Relaxed structures: P63/mmc Ti2AlN(0001) on P63/mmc AlTi4N3(0001)

1 cell of Ti2AlN(0001) on 1 of AlTi4N3(0001), with [2-1-10] along [11-20]; the film is strained by +0.1% and +0.1% in the plane and +0.0% along its normal. The learned potential PET-MAD placed the film on the substrate, for up to three pairs of terminations. DFT then relaxed up to 6 Å on each side of the interface, with the rest of the substrate held and the rest of the film rigid, and the same atoms of each slab alone.

The interface (3 Al, 5 N and 8 Ti atoms), relaxed in r2SCAN+rVV10:
16
Lattice="2.9785 0 0 -1.4892 2.5794 0 0 0 38.4" pbc="T T F"
Al 1.485 0.855 7.648
Ti 1.485 2.578 9.869
N -0.004 1.719 11.022
Ti 1.482 0.859 12.217
N 2.971 0 13.454
Ti -0.005 1.718 14.714
N 1.483 0.859 15.92
Ti 1.485 2.578 17.07
Ti -0.011 1.707 19.482
N 1.478 0.847 20.648
Ti 1.478 2.567 21.816
Al -0.016 1.71 24.039
Ti 1.472 2.57 26.244
N 1.472 0.851 27.404
Ti -0.016 1.709 28.575
Al 1.475 2.567 30.802

The slab of P63/mmc AlTi4N3(0001) alone (1 Al, 3 N and 4 Ti atoms), relaxed in r2SCAN+rVV10:
8
Lattice="2.9785 0 0 -1.4892 2.5794 0 0 0 23.04" pbc="T T F"
Al 1.485 0.855 6.814
Ti 1.485 2.578 9.035
N -0.004 1.719 10.188
Ti 1.482 0.859 11.384
N 2.971 0 12.62
Ti -0.003 1.717 13.883
N 1.484 0.859 15.097
Ti 1.484 2.578 16.214

The strained slab of P63/mmc Ti2AlN(0001) alone (2 Al, 2 N and 4 Ti atoms), relaxed in r2SCAN+rVV10:
8
Lattice="2.9785 0 0 -1.4892 2.5794 0 0 0 25.6" pbc="T T F"
Ti -0.014 1.708 7.157
N 1.479 0.846 8.286
Ti 1.482 2.565 9.444
Al -0.011 1.708 11.684
Ti 1.477 2.567 13.889
N 1.477 0.848 15.049
Ti -0.012 1.706 16.22
Al 1.479 2.564 18.447

The interface (3 Al, 5 N and 8 Ti atoms), relaxed in r2SCAN+rVV10:
16
Lattice="2.9785 0 0 -1.4892 2.5794 0 0 0 36" pbc="T T F"
Ti 1.491 2.573 6.555
N 1.49 0.859 7.688
Ti 0 1.719 8.92
N -1.485 2.578 10.158
Ti 1.493 0.859 11.408
N 0.002 1.72 12.607
Ti 0.001 0 13.754
Al 1.496 0.857 15.972
Ti -1.484 2.577 18.191
N 0.006 1.716 19.354
Ti 1.495 0.857 20.514
Al -1.482 2.576 22.744
Ti 1.495 0.856 24.95
N 0.006 1.717 26.11
Ti -1.483 2.575 27.28
Al 1.497 0.853 29.508

The slab of P63/mmc AlTi4N3(0001) alone (1 Al, 3 N and 4 Ti atoms), relaxed in r2SCAN+rVV10:
8
Lattice="2.9785 0 0 -1.4892 2.5794 0 0 0 23.04" pbc="T T F"
Ti 1.491 2.573 6.811
N 1.49 0.859 7.945
Ti 0 1.719 9.176
N -1.485 2.578 10.414
Ti 1.495 0.858 11.657
N 0.003 1.72 12.862
Ti 0 0.001 14.026
Al 1.494 0.859 16.237

The interface (3 Al, 5 N and 8 Ti atoms), relaxed in r2SCAN+rVV10:
16
Lattice="2.9785 0 0 -1.4892 2.5794 0 0 0 36" pbc="T T F"
Al 1.485 0.855 6.566
Ti 1.485 2.578 8.787
N -0.004 1.719 9.94
Ti 1.482 0.859 11.136
N 1.482 2.579 12.381
Ti -0.006 1.718 13.641
N 1.484 0.857 14.839
Ti 1.484 2.576 15.979
Al -0.01 1.719 18.203
Ti 1.481 2.576 20.419
N 1.479 0.857 21.585
Ti -0.012 1.717 22.754
Al 1.478 2.576 24.972
Ti -0.01 1.715 27.192
N 1.478 0.858 28.343
Ti 1.478 2.573 29.498

The strained slab of P63/mmc Ti2AlN(0001) alone (2 Al, 2 N and 4 Ti atoms), relaxed in r2SCAN+rVV10:
8
Lattice="2.9785 0 0 -1.4892 2.5794 0 0 0 25.6" pbc="T T F"
Al -0.004 1.709 7.139
Ti 1.479 2.572 9.355
N 1.479 0.853 10.538
Ti -0.009 1.712 11.701
Al 1.478 2.572 13.918
Ti -0.01 1.71 16.138
N 1.478 0.853 17.29
Ti 1.478 2.568 18.445
